Relaxed structures from a DFT study of Te(tBu)2 adsorbed on bare Cu(111)

They can include metastable forms and reference structures, such as a clean host or a free molecule. Learned potentials proposed many of the starting structures, and made any amorphous part.

A slab (C8Cu108H18Te), relaxed in r2SCAN+rVV10 with the first 54 atoms held:
135
Lattice="13.0813 0 0 -6.5407 11.3288 0 0 0 30" pbc="T T F"
Cu 2.907 0 5
Cu 7.267 0 5
Cu 11.628 0 5
Cu 0.727 1.259 5
Cu 5.087 1.259 5
Cu 9.448 1.259 5
Cu -1.454 2.518 5
Cu 2.907 2.518 5
Cu 7.267 2.518 5
Cu 0.727 3.776 5
Cu 5.087 3.776 5
Cu 9.448 3.776 5
Cu -1.454 5.035 5
Cu 2.907 5.035 5
Cu 7.267 5.035 5
Cu -3.634 6.294 5
Cu 0.727 6.294 5
Cu 5.087 6.294 5
Cu -1.454 7.553 5
Cu 2.907 7.553 5
Cu 7.267 7.553 5
Cu -3.634 8.811 5
Cu 0.727 8.811 5
Cu 5.087 8.811 5
Cu -5.814 10.07 5
Cu -1.454 10.07 5
Cu 2.907 10.07 5
Cu 1.454 0 7.056
Cu 5.814 0 7.056
Cu 10.174 0 7.056
Cu -0.727 1.259 7.056
Cu 3.634 1.259 7.056
Cu 7.994 1.259 7.056
Cu 1.454 2.518 7.056
Cu 5.814 2.518 7.056
Cu 10.174 2.518 7.056
Cu -0.727 3.776 7.056
Cu 3.634 3.776 7.056
Cu 7.994 3.776 7.056
Cu -2.907 5.035 7.056
Cu 1.454 5.035 7.056
Cu 5.814 5.035 7.056
Cu -0.727 6.294 7.056
Cu 3.634 6.294 7.056
Cu 7.994 6.294 7.056
Cu -2.907 7.553 7.056
Cu 1.454 7.553 7.056
Cu 5.814 7.553 7.056
Cu -5.087 8.811 7.056
Cu -0.727 8.811 7.056
Cu 3.634 8.811 7.056
Cu -2.907 10.07 7.056
Cu 1.454 10.07 7.056
Cu 5.814 10.07 7.056
Cu 2.173 1.243 9.095
Cu 6.535 1.247 9.1
Cu 10.902 1.225 9.133
Cu -0.011 2.502 9.094
Cu 4.357 2.503 9.095
Cu 8.715 2.505 9.097
Cu 2.173 3.76 9.093
Cu 6.533 3.763 9.099
Cu 10.89 3.765 9.093
Cu -0.011 5.024 9.092
Cu 4.35 5.017 9.092
Cu 8.711 5.026 9.099
Cu -2.19 6.285 9.097
Cu 2.168 6.274 9.09
Cu 6.534 6.282 9.093
Cu -0.008 7.539 9.098
Cu 4.351 7.539 9.089
Cu 8.716 7.541 9.098
Cu -2.188 8.801 9.099
Cu 2.173 8.799 9.091
Cu 6.537 8.808 9.114
Cu -4.379 10.059 9.119
Cu -0.007 10.058 9.1
Cu 4.359 10.072 9.124
Cu -2.184 11.316 9.096
Cu 2.171 11.319 9.097
Cu 6.522 11.307 9.127
Cu 5.078 1.241 11.139
Cu 9.415 1.245 11.141
Cu 0.729 1.259 11.115
Cu 2.908 2.506 11.123
Cu 7.251 2.502 11.14
Cu 11.611 2.518 11.119
Cu 0.719 3.773 11.116
Cu 5.076 3.757 11.139
Cu 9.43 3.762 11.133
Cu -1.466 5.025 11.132
Cu 2.897 5.018 11.136
Cu 7.256 5.015 11.14
Cu 0.714 6.275 11.139
Cu 5.077 6.259 11.118
Cu 9.438 6.272 11.141
Cu -1.462 7.533 11.138
Cu 2.881 7.525 11.108
Cu 7.263 7.52 11.133
Cu -3.632 8.783 11.144
Cu 0.71 8.791 11.138
Cu 5.072 8.775 11.109
Cu -1.462 10.051 11.14
Cu 2.871 10.055 11.123
Cu -3.63 11.313 11.133
Cu 0.708 11.311 11.143
Cu 7.277 10.036 11.206
Cu 5.058 11.318 11.285
H 3.908 8.563 13.216
H 1.047 2.339 13.308
H -1.491 2.644 13.414
Te 6.128 10.876 13.621
H 5.383 7.81 13.864
C 4.47 8.348 14.134
H 2.96 10.643 14.254
C 1.026 2.132 14.385
C 11.615 2.39 14.481
H 1.887 1.507 14.628
H 10.658 1.935 14.738
H 3.845 7.67 14.729
C -0.284 1.511 14.821
H 1.143 3.099 14.89
C 4.738 9.6 14.933
H -1.376 3.336 15.028
C 3.455 10.365 15.189
H 2.766 9.719 15.748
H 3.611 11.267 15.781
H 6.433 8.73 15.975
C 5.492 9.234 16.201
C -0.237 1.186 16.302
H 0.568 0.492 16.548
H 11.901 0.795 16.677
H -0.04 2.123 16.837
H 4.869 8.532 16.77
H 5.695 10.084 16.846

A slab (C8Cu108H18Te), relaxed in r2SCAN+rVV10 with the first 54 atoms held:
135
Lattice="13.0813 0 0 -6.5407 11.3288 0 0 0 30" pbc="T T F"
Cu 2.907 0 5
Cu 7.267 0 5
Cu 11.628 0 5
Cu 0.727 1.259 5
Cu 5.087 1.259 5
Cu 9.448 1.259 5
Cu -1.454 2.518 5
Cu 2.907 2.518 5
Cu 7.267 2.518 5
Cu 0.727 3.776 5
Cu 5.087 3.776 5
Cu 9.448 3.776 5
Cu -1.454 5.035 5
Cu 2.907 5.035 5
Cu 7.267 5.035 5
Cu -3.634 6.294 5
Cu 0.727 6.294 5
Cu 5.087 6.294 5
Cu -1.454 7.553 5
Cu 2.907 7.553 5
Cu 7.267 7.553 5
Cu -3.634 8.811 5
Cu 0.727 8.811 5
Cu 5.087 8.811 5
Cu -5.814 10.07 5
Cu -1.454 10.07 5
Cu 2.907 10.07 5
Cu 1.454 0 7.056
Cu 5.814 0 7.056
Cu 10.174 0 7.056
Cu -0.727 1.259 7.056
Cu 3.634 1.259 7.056
Cu 7.994 1.259 7.056
Cu 1.454 2.518 7.056
Cu 5.814 2.518 7.056
Cu 10.174 2.518 7.056
Cu -0.727 3.776 7.056
Cu 3.634 3.776 7.056
Cu 7.994 3.776 7.056
Cu -2.907 5.035 7.056
Cu 1.454 5.035 7.056
Cu 5.814 5.035 7.056
Cu -0.727 6.294 7.056
Cu 3.634 6.294 7.056
Cu 7.994 6.294 7.056
Cu -2.907 7.553 7.056
Cu 1.454 7.553 7.056
Cu 5.814 7.553 7.056
Cu -5.087 8.811 7.056
Cu -0.727 8.811 7.056
Cu 3.634 8.811 7.056
Cu -2.907 10.07 7.056
Cu 1.454 10.07 7.056
Cu 5.814 10.07 7.056
Cu 2.172 1.246 9.101
Cu 6.53 1.245 9.097
Cu 10.89 1.246 9.097
Cu -0.011 2.502 9.099
Cu 4.352 2.503 9.1
Cu 8.712 2.501 9.095
Cu 2.173 3.762 9.095
Cu 6.532 3.756 9.093
Cu 10.897 3.772 9.115
Cu -0.017 5.022 9.113
Cu 4.356 5.021 9.095
Cu 8.715 5.019 9.091
Cu -2.175 6.286 9.128
Cu 2.173 6.281 9.091
Cu 6.536 6.279 9.092
Cu -0.022 7.539 9.122
Cu 4.359 7.54 9.093
Cu 8.718 7.543 9.093
Cu -2.175 8.779 9.135
Cu 2.173 8.799 9.092
Cu 6.533 8.806 9.093
Cu -4.367 10.061 9.094
Cu -0.011 10.06 9.098
Cu 4.353 10.059 9.097
Cu -2.191 11.316 9.097
Cu 2.171 11.316 9.098
Cu 6.531 11.319 9.098
Cu 0.716 1.237 11.14
Cu 5.077 1.244 11.14
Cu 9.435 1.239 11.141
Cu 2.898 2.495 11.141
Cu 7.256 2.498 11.14
Cu 11.617 2.484 11.141
Cu 0.727 3.742 11.133
Cu 9.43 3.747 11.132
Cu 5.076 3.754 11.139
Cu 2.907 5.008 11.125
Cu 7.241 5.006 11.116
Cu 0.737 6.269 11.119
Cu 5.076 6.274 11.136
Cu 9.415 6.272 11.105
Cu 2.908 7.539 11.115
Cu 7.238 7.542 11.11
Cu -3.657 8.811 11.127
Cu 0.726 8.811 11.116
Cu 5.074 8.796 11.139
Cu -1.465 10.072 11.141
Cu 2.901 10.058 11.134
Cu 7.252 10.056 11.137
Cu -3.647 11.315 11.14
Cu 0.718 11.321 11.136
Cu 5.075 11.31 11.138
Cu -1.464 4.992 11.198
Cu -1.467 7.552 11.285
H 8.646 7.026 13.197
H 1.838 6.721 13.314
H 0.713 9.021 13.412
Te -1.289 6.422 13.632
H 8.812 5.386 13.869
C 8.766 6.448 14.124
H -3.211 8.966 14.219
C 1.658 6.636 14.393
C 0.515 8.866 14.479
H 1.605 5.575 14.645
H 7.855 6.613 14.712
H -0.389 9.42 14.733
C 0.423 7.397 14.826
C -3.122 6.916 14.922
H 2.533 7.069 14.891
H 1.357 9.308 15.026
C -3.181 8.411 15.16
H -4.102 8.642 15.71
H -2.344 8.777 15.754
H 10.144 5.034 15.99
C -3.028 6.1 16.202
C 0.176 7.188 16.308
H 0.03 6.137 16.56
H -0.665 7.77 16.679
H 9.123 6.248 16.763
H -2.208 6.399 16.848
H 1.069 7.534 16.843

A slab (C8Cu108H18Te), relaxed in r2SCAN+rVV10 with the first 54 atoms held:
135
Lattice="13.0813 0 0 -6.5407 11.3288 0 0 0 30" pbc="T T F"
Cu 2.907 0 5
Cu 7.267 0 5
Cu 11.628 0 5
Cu 0.727 1.259 5
Cu 5.087 1.259 5
Cu 9.448 1.259 5
Cu -1.454 2.518 5
Cu 2.907 2.518 5
Cu 7.267 2.518 5
Cu 0.727 3.776 5
Cu 5.087 3.776 5
Cu 9.448 3.776 5
Cu -1.454 5.035 5
Cu 2.907 5.035 5
Cu 7.267 5.035 5
Cu -3.634 6.294 5
Cu 0.727 6.294 5
Cu 5.087 6.294 5
Cu -1.454 7.553 5
Cu 2.907 7.553 5
Cu 7.267 7.553 5
Cu -3.634 8.811 5
Cu 0.727 8.811 5
Cu 5.087 8.811 5
Cu -5.814 10.07 5
Cu -1.454 10.07 5
Cu 2.907 10.07 5
Cu 1.454 0 7.056
Cu 5.814 0 7.056
Cu 10.174 0 7.056
Cu -0.727 1.259 7.056
Cu 3.634 1.259 7.056
Cu 7.994 1.259 7.056
Cu 1.454 2.518 7.056
Cu 5.814 2.518 7.056
Cu 10.174 2.518 7.056
Cu -0.727 3.776 7.056
Cu 3.634 3.776 7.056
Cu 7.994 3.776 7.056
Cu -2.907 5.035 7.056
Cu 1.454 5.035 7.056
Cu 5.814 5.035 7.056
Cu -0.727 6.294 7.056
Cu 3.634 6.294 7.056
Cu 7.994 6.294 7.056
Cu -2.907 7.553 7.056
Cu 1.454 7.553 7.056
Cu 5.814 7.553 7.056
Cu -5.087 8.811 7.056
Cu -0.727 8.811 7.056
Cu 3.634 8.811 7.056
Cu -2.907 10.07 7.056
Cu 1.454 10.07 7.056
Cu 5.814 10.07 7.056
Cu 2.169 1.246 9.092
Cu 6.535 1.245 9.099
Cu 10.89 1.242 9.096
Cu -0.012 2.506 9.094
Cu 4.357 2.507 9.094
Cu 8.716 2.501 9.098
Cu 2.172 3.768 9.093
Cu 6.538 3.762 9.097
Cu 10.901 3.771 9.117
Cu -0.008 5.035 9.125
Cu 4.356 5.025 9.093
Cu 8.713 5.018 9.097
Cu -2.182 6.272 9.112
Cu 2.152 6.284 9.133
Cu 6.536 6.281 9.098
Cu 0.002 7.526 9.126
Cu 4.353 7.538 9.097
Cu 8.713 7.538 9.094
Cu -2.188 8.8 9.089
Cu 2.177 8.8 9.097
Cu 6.531 8.797 9.1
Cu -4.372 10.06 9.093
Cu -0.006 10.057 9.092
Cu 4.352 10.055 9.1
Cu -2.19 11.322 9.091
Cu 2.173 11.314 9.1
Cu 6.528 11.312 9.095
Cu 0.714 1.225 11.122
Cu 5.079 1.241 11.139
Cu 9.436 1.238 11.141
Cu 2.908 2.488 11.115
Cu 7.257 2.496 11.138
Cu 11.612 2.484 11.134
Cu 0.725 3.735 11.112
Cu 5.085 3.754 11.132
Cu 9.422 3.751 11.14
Cu 2.916 5.011 11.117
Cu 7.253 5.016 11.14
Cu 5.083 6.278 11.132
Cu 9.421 6.276 11.132
Cu -1.479 7.547 11.11
Cu 7.254 7.534 11.14
Cu 2.911 7.55 11.141
Cu -3.66 8.799 11.119
Cu 0.732 8.811 11.125
Cu 5.08 8.795 11.142
Cu -1.464 10.068 11.109
Cu 2.901 10.058 11.145
Cu 7.253 10.051 11.139
Cu -3.645 11.308 11.134
Cu 0.719 11.315 11.141
Cu 5.075 11.307 11.141
Cu -1.486 5.007 11.199
Cu 0.731 6.285 11.285
H -1.091 8.629 13.204
H 1.549 2.921 13.296
H 3.061 4.982 13.394
Te -0.169 5.563 13.626
H -2.468 7.724 13.877
C -1.546 8.255 14.131
H 1.197 8.44 14.227
C 1.383 3.042 14.374
C 2.834 5.085 14.462
H 0.415 2.601 14.619
H 2.91 6.142 14.719
H -1.819 9.138 14.721
C 1.489 4.488 14.81
H 2.167 2.463 14.878
C -0.58 7.411 14.927
H 3.617 4.54 15.005
C 0.719 8.153 15.167
H 0.499 9.074 15.722
H 1.431 7.577 15.758
H -2.162 6.37 15.99
C -1.258 6.942 16.204
C 1.191 4.606 16.292
H 0.191 4.248 16.543
H 1.319 5.62 16.667
H 1.911 3.972 16.824
H -0.613 6.349 16.845
H -1.556 7.832 16.772

A slab (C8Cu108H18Te), relaxed in r2SCAN+rVV10 with the first 54 atoms held:
135
Lattice="13.0813 0 0 -6.5407 11.3288 0 0 0 30" pbc="T T F"
Cu 2.907 0 5
Cu 7.267 0 5
Cu 11.628 0 5
Cu 0.727 1.259 5
Cu 5.087 1.259 5
Cu 9.448 1.259 5
Cu -1.454 2.518 5
Cu 2.907 2.518 5
Cu 7.267 2.518 5
Cu 0.727 3.776 5
Cu 5.087 3.776 5
Cu 9.448 3.776 5
Cu -1.454 5.035 5
Cu 2.907 5.035 5
Cu 7.267 5.035 5
Cu -3.634 6.294 5
Cu 0.727 6.294 5
Cu 5.087 6.294 5
Cu -1.454 7.553 5
Cu 2.907 7.553 5
Cu 7.267 7.553 5
Cu -3.634 8.811 5
Cu 0.727 8.811 5
Cu 5.087 8.811 5
Cu -5.814 10.07 5
Cu -1.454 10.07 5
Cu 2.907 10.07 5
Cu 1.454 0 7.056
Cu 5.814 0 7.056
Cu 10.174 0 7.056
Cu -0.727 1.259 7.056
Cu 3.634 1.259 7.056
Cu 7.994 1.259 7.056
Cu 1.454 2.518 7.056
Cu 5.814 2.518 7.056
Cu 10.174 2.518 7.056
Cu -0.727 3.776 7.056
Cu 3.634 3.776 7.056
Cu 7.994 3.776 7.056
Cu -2.907 5.035 7.056
Cu 1.454 5.035 7.056
Cu 5.814 5.035 7.056
Cu -0.727 6.294 7.056
Cu 3.634 6.294 7.056
Cu 7.994 6.294 7.056
Cu -2.907 7.553 7.056
Cu 1.454 7.553 7.056
Cu 5.814 7.553 7.056
Cu -5.087 8.811 7.056
Cu -0.727 8.811 7.056
Cu 3.634 8.811 7.056
Cu -2.907 10.07 7.056
Cu 1.454 10.07 7.056
Cu 5.814 10.07 7.056
Cu 2.175 1.247 9.099
Cu 6.532 1.245 9.098
Cu 10.892 1.245 9.089
Cu -0.002 2.513 9.113
Cu 4.353 2.507 9.099
Cu 8.714 2.505 9.09
Cu -2.181 3.777 9.123
Cu 2.161 3.764 9.119
Cu 6.534 3.764 9.1
Cu -0.019 5.012 9.128
Cu 4.357 5.022 9.096
Cu 8.712 5.026 9.097
Cu -2.179 6.26 9.134
Cu 2.174 6.278 9.094
Cu 6.536 6.282 9.1
Cu -0.011 7.537 9.094
Cu 4.358 7.538 9.094
Cu 8.716 7.54 9.098
Cu -2.191 8.799 9.094
Cu 2.173 8.796 9.092
Cu 6.534 8.798 9.099
Cu -4.369 10.06 9.099
Cu -0.012 10.059 9.092
Cu 4.351 10.053 9.093
Cu -2.189 11.319 9.097
Cu 2.168 11.309 9.09
Cu 6.534 11.316 9.093
Cu 0.722 1.224 11.135
Cu 5.079 1.239 11.138
Cu 9.423 1.231 11.106
Cu 2.91 2.488 11.143
Cu 7.251 2.497 11.137
Cu 11.615 2.479 11.108
Cu 5.079 3.757 11.14
Cu 9.412 3.761 11.119
Cu 2.911 5.018 11.132
Cu 7.249 5.017 11.143
Cu 0.73 6.293 11.112
Cu 5.078 6.276 11.138
Cu 9.416 6.281 11.143
Cu 2.909 7.541 11.12
Cu 7.252 7.537 11.14
Cu -1.47 7.553 11.123
Cu -3.65 8.796 11.135
Cu 0.719 8.808 11.116
Cu 5.076 8.792 11.139
Cu 7.256 10.049 11.14
Cu -1.465 10.059 11.133
Cu 2.897 10.052 11.137
Cu -3.643 11.306 11.14
Cu 0.715 11.31 11.139
Cu 5.077 11.295 11.121
Cu 0.739 3.741 11.208
Cu -1.483 5.025 11.284
H 10.219 2.369 13.24
H 1.198 7.188 13.286
H -1.306 7.656 13.442
Te -0.443 4.494 13.614
H 11.645 1.494 13.84
C 10.785 2.1 14.14
H 9.478 4.513 14.313
C 1.186 6.967 14.361
C -1.278 7.398 14.508
H 2.007 6.279 14.575
H 10.127 1.467 14.749
C -0.154 6.435 14.82
H -2.26 7.011 14.785
C -1.907 3.317 14.944
H 1.384 7.916 14.875
H -1.109 8.333 15.056
C 9.966 4.183 15.235
H 9.238 3.588 15.8
H -2.873 5.06 15.835
H -0.27 2.293 15.936
C -1.156 2.877 16.19
C -0.098 6.098 16.298
H 0.663 5.349 16.522
H -1.057 5.768 16.692
H 11.258 2.232 16.773
H -0.857 3.702 16.83
H 0.174 7.014 16.835

A slab (C8Cu108H18Te), relaxed in rev-vdW-DF2 with the first 54 atoms held:
135
Lattice="13.2553 0 0 -6.6277 11.4794 0 0 0 30.399" pbc="T T F"
Cu 2.946 0 5.066
Cu 7.364 0 5.066
Cu 11.783 0 5.066
Cu 0.737 1.276 5.066
Cu 5.155 1.276 5.066
Cu 9.574 1.276 5.066
Cu -1.473 2.551 5.066
Cu 2.946 2.551 5.066
Cu 7.364 2.551 5.066
Cu 0.737 3.826 5.066
Cu 5.155 3.826 5.066
Cu 9.574 3.826 5.066
Cu -1.473 5.102 5.066
Cu 2.946 5.102 5.066
Cu 7.364 5.102 5.066
Cu -3.682 6.378 5.066
Cu 0.737 6.378 5.066
Cu 5.155 6.378 5.066
Cu -1.473 7.654 5.066
Cu 2.946 7.654 5.066
Cu 7.364 7.654 5.066
Cu -3.682 8.928 5.066
Cu 0.737 8.928 5.066
Cu 5.155 8.928 5.066
Cu -5.891 10.204 5.066
Cu -1.473 10.204 5.066
Cu 2.946 10.204 5.066
Cu 1.473 0 7.15
Cu 5.891 0 7.15
Cu 10.309 0 7.15
Cu -0.737 1.276 7.15
Cu 3.682 1.276 7.15
Cu 8.1 1.276 7.15
Cu 1.473 2.551 7.15
Cu 5.891 2.551 7.15
Cu 10.309 2.551 7.15
Cu -0.737 3.826 7.15
Cu 3.682 3.826 7.15
Cu 8.1 3.826 7.15
Cu -2.946 5.102 7.15
Cu 1.473 5.102 7.15
Cu 5.891 5.102 7.15
Cu -0.737 6.378 7.15
Cu 3.682 6.378 7.15
Cu 8.1 6.378 7.15
Cu -2.946 7.654 7.15
Cu 1.473 7.654 7.15
Cu 5.891 7.654 7.15
Cu -5.155 8.928 7.15
Cu -0.737 8.928 7.15
Cu 3.682 8.928 7.15
Cu -2.946 10.204 7.15
Cu 1.473 10.204 7.15
Cu 5.891 10.204 7.15
Cu 2.2 1.256 9.214
Cu 6.619 1.259 9.219
Cu -0.012 2.531 9.211
Cu 4.412 2.533 9.215
Cu 8.829 2.534 9.216
Cu 2.2 3.807 9.212
Cu 6.618 3.809 9.219
Cu 11.033 3.811 9.211
Cu -0.013 5.087 9.212
Cu 4.406 5.081 9.213
Cu 8.825 5.088 9.217
Cu -2.221 6.364 9.216
Cu 2.195 6.354 9.21
Cu 6.619 6.362 9.213
Cu -0.011 7.636 9.218
Cu 4.406 7.635 9.206
Cu 8.829 7.637 9.218
Cu -2.221 8.914 9.219
Cu 2.2 8.912 9.21
Cu 6.621 8.919 9.227
Cu -4.437 10.189 9.232
Cu -0.01 10.187 9.219
Cu 4.416 10.204 9.246
Cu -2.217 11.462 9.216
Cu 2.198 11.465 9.216
Cu 6.604 11.455 9.248
Cu 11.045 1.236 9.254
Cu 5.141 1.25 11.288
Cu 0.734 1.266 11.263
Cu 9.539 1.253 11.289
Cu 2.94 2.53 11.275
Cu 7.345 2.528 11.289
Cu 11.764 2.542 11.262
Cu 0.724 3.814 11.265
Cu 5.139 3.8 11.288
Cu 9.552 3.805 11.28
Cu -1.489 5.084 11.28
Cu 2.93 5.077 11.287
Cu 7.348 5.076 11.289
Cu 5.14 6.339 11.27
Cu 9.558 6.35 11.29
Cu 0.72 6.352 11.289
Cu -1.487 7.627 11.287
Cu 2.918 7.62 11.257
Cu 7.353 7.617 11.286
Cu -3.689 8.896 11.294
Cu 0.716 8.901 11.288
Cu 5.138 8.887 11.252
Cu -1.487 10.178 11.29
Cu 2.909 10.181 11.272
Cu 7.366 10.164 11.334
Cu -3.688 11.456 11.285
Cu 0.714 11.454 11.292
Cu 5.128 11.46 11.458
H 4.001 8.677 13.408
H 0.918 2.398 13.539
H 11.604 2.663 13.571
Te 6.124 11.067 13.888
H 5.452 7.979 14.19
H 2.909 10.768 14.346
C 4.502 8.505 14.377
C 0.869 2.218 14.628
C 11.616 2.447 14.655
H 1.736 1.604 14.913
H 10.652 1.987 14.915
C -0.451 1.59 15.048
H 3.848 7.824 14.953
H 0.967 3.205 15.117
H -1.57 3.421 15.173
C 4.684 9.792 15.158
C 3.364 10.527 15.321
H 2.656 9.873 15.863
H 3.462 11.456 15.9
H 6.351 9.003 16.33
C -0.442 1.304 16.542
C 5.372 9.48 16.483
H 0.364 0.616 16.834
H 11.853 0.915 16.904
H 4.736 8.763 17.035
H -0.264 2.262 17.065
H 5.505 10.357 17.125

A slab (C8Cu108H18Te), relaxed in vdW-DF2 with the first 54 atoms held:
135
Lattice="13.7917 0 0 -6.8958 11.9439 0 0 0 31.629" pbc="T T F"
Cu 3.065 0 5.271
Cu 7.662 0 5.271
Cu 12.259 0 5.271
Cu 0.766 1.327 5.271
Cu 5.363 1.327 5.271
Cu 9.961 1.327 5.271
Cu -1.533 2.655 5.271
Cu 3.065 2.655 5.271
Cu 7.662 2.655 5.271
Cu 0.767 3.981 5.271
Cu 5.363 3.981 5.271
Cu 9.961 3.981 5.271
Cu -1.533 5.308 5.271
Cu 3.065 5.308 5.271
Cu 7.662 5.308 5.271
Cu -3.831 6.636 5.271
Cu 0.766 6.636 5.271
Cu 5.363 6.636 5.271
Cu -1.533 7.963 5.271
Cu 3.065 7.963 5.271
Cu 7.662 7.963 5.271
Cu -3.831 9.289 5.271
Cu 0.767 9.289 5.271
Cu 5.363 9.289 5.271
Cu -6.13 10.617 5.271
Cu -1.533 10.617 5.271
Cu 3.065 10.617 5.271
Cu 1.533 0 7.439
Cu 6.13 0 7.439
Cu 10.726 0 7.439
Cu -0.766 1.327 7.439
Cu 3.831 1.327 7.439
Cu 8.428 1.327 7.439
Cu 1.533 2.655 7.439
Cu 6.13 2.655 7.439
Cu 10.726 2.655 7.439
Cu -0.766 3.981 7.439
Cu 3.831 3.981 7.439
Cu 8.428 3.981 7.439
Cu -3.065 5.308 7.439
Cu 1.533 5.308 7.439
Cu 6.13 5.308 7.439
Cu -0.767 6.636 7.439
Cu 3.831 6.636 7.439
Cu 8.428 6.636 7.439
Cu -3.065 7.963 7.439
Cu 1.533 7.963 7.439
Cu 6.13 7.963 7.439
Cu -5.363 9.289 7.439
Cu -0.767 9.289 7.439
Cu 3.831 9.289 7.439
Cu -3.065 10.617 7.439
Cu 1.533 10.617 7.439
Cu 6.13 10.617 7.439
Cu 2.286 1.297 9.577
Cu 6.88 1.303 9.586
Cu 11.488 1.272 9.633
Cu -0.019 2.625 9.579
Cu 4.585 2.627 9.587
Cu 9.182 2.627 9.585
Cu 2.284 3.953 9.584
Cu 6.881 3.954 9.59
Cu 11.473 3.952 9.582
Cu -0.019 5.281 9.584
Cu 4.581 5.28 9.59
Cu 9.177 5.282 9.589
Cu -2.317 6.609 9.588
Cu 2.28 6.603 9.585
Cu 6.879 6.607 9.589
Cu -0.019 7.93 9.584
Cu 4.58 7.934 9.58
Cu 9.178 7.935 9.589
Cu -2.316 9.262 9.59
Cu 2.284 9.257 9.575
Cu 6.879 9.262 9.587
Cu -4.614 10.59 9.582
Cu -0.016 10.589 9.585
Cu 4.598 10.608 9.628
Cu -2.311 11.916 9.587
Cu 2.284 11.92 9.582
Cu 6.854 11.91 9.625
Cu 0.755 1.293 11.707
Cu 9.919 1.293 11.745
Cu 3.048 2.615 11.738
Cu 12.236 2.629 11.723
Cu 0.748 3.947 11.731
Cu 9.934 3.941 11.749
Cu -1.558 5.273 11.743
Cu -1.558 7.919 11.749
Cu 3.039 7.911 11.733
Cu 0.732 9.241 11.731
Cu 5.341 9.223 11.729
Cu 3.024 10.572 11.7
Cu 7.655 10.561 11.734
Cu -3.849 11.899 11.739
Cu 0.732 11.905 11.739
Cu 5.338 1.284 11.751
Cu 7.634 2.615 11.752
Cu 5.339 3.939 11.75
Cu 3.04 5.265 11.754
Cu 7.638 5.266 11.752
Cu 0.742 6.593 11.752
Cu 5.338 6.587 11.753
Cu 9.935 6.592 11.751
Cu 7.641 7.913 11.751
Cu -3.85 9.245 11.752
Cu -1.556 10.575 11.752
Cu 5.328 11.912 12.021
H 2.635 10.417 14.15
H 1.291 1.414 14.309
H -0.911 2.804 14.273
Te 5.659 11.466 14.83
H 9.555 0.944 14.899
H 3.458 9.181 15.115
C 2.882 10.108 15.168
C 1.186 1.354 15.395
C -0.971 2.693 15.357
H 11.77 2.739 15.646
H 1.688 0.446 15.739
H 1.935 9.885 15.677
C -0.284 1.409 15.841
H 1.718 2.217 15.818
H -0.462 3.559 15.802
C 9.717 0.582 15.918
C 3.614 11.212 15.943
H 8.731 0.409 16.369
H 10.206 1.371 16.492
C -0.387 1.266 17.367
H 4.496 9.817 17.384
C 3.907 10.737 17.376
H 0.025 0.32 17.724
H 12.377 1.36 17.721
H 0.191 2.077 17.829
H 2.951 10.525 17.872
H 4.427 11.485 17.972

The free adsorbate (C8H18Te), relaxed in rev-vdW-DF2:
27
C8H18Te
Te 0.244 0.278 -1.534
C -2.455 -0.159 -0.052
C -1.462 0.977 -0.285
C -2.103 2.065 -1.146
C -0.981 1.566 1.036
H -2.021 -0.976 0.539
H -2.816 -0.579 -1
H -3.328 0.229 0.505
H -2.422 1.678 -2.126
H -1.42 2.91 -1.313
H -3.003 2.45 -0.634
H -0.247 2.369 0.882
H -0.531 0.806 1.69
H -1.845 1.993 1.579
C 2.345 0.033 0.746
C 1.531 -0.899 -0.149
C 2.46 -1.659 -1.096
C 0.708 -1.878 0.68
H 1.71 0.621 1.421
H 3.03 -0.569 1.372
H 2.95 0.732 0.154
H 3.183 -2.244 -0.501
H 1.905 -2.357 -1.739
H 3.037 -0.977 -1.739
H 0.042 -1.365 1.388
H 0.099 -2.538 0.047
H 1.391 -2.511 1.276

The free adsorbate (C8H18Te), relaxed in vdW-DF2:
27
C8H18Te
Te 0.252 0.288 -1.577
C -2.492 -0.147 -0.051
C -1.501 1.007 -0.289
C -2.157 2.104 -1.151
C -1.007 1.597 1.042
H -2.049 -0.957 0.529
H -2.855 -0.563 -0.992
H -3.358 0.229 0.511
H -2.479 1.72 -2.122
H -1.483 2.945 -1.319
H -3.048 2.483 -0.635
H -0.284 2.4 0.885
H -0.549 0.842 1.682
H -1.862 2.014 1.591
C 2.382 0.018 0.755
C 1.572 -0.927 -0.151
C 2.514 -1.697 -1.097
C 0.731 -1.908 0.682
H 1.743 0.605 1.415
H 3.057 -0.576 1.386
H 2.99 0.71 0.169
H 3.227 -2.28 -0.501
H 1.966 -2.39 -1.738
H 3.093 -1.022 -1.733
H 0.063 -1.393 1.374
H 0.132 -2.566 0.05
H 1.402 -2.536 1.284
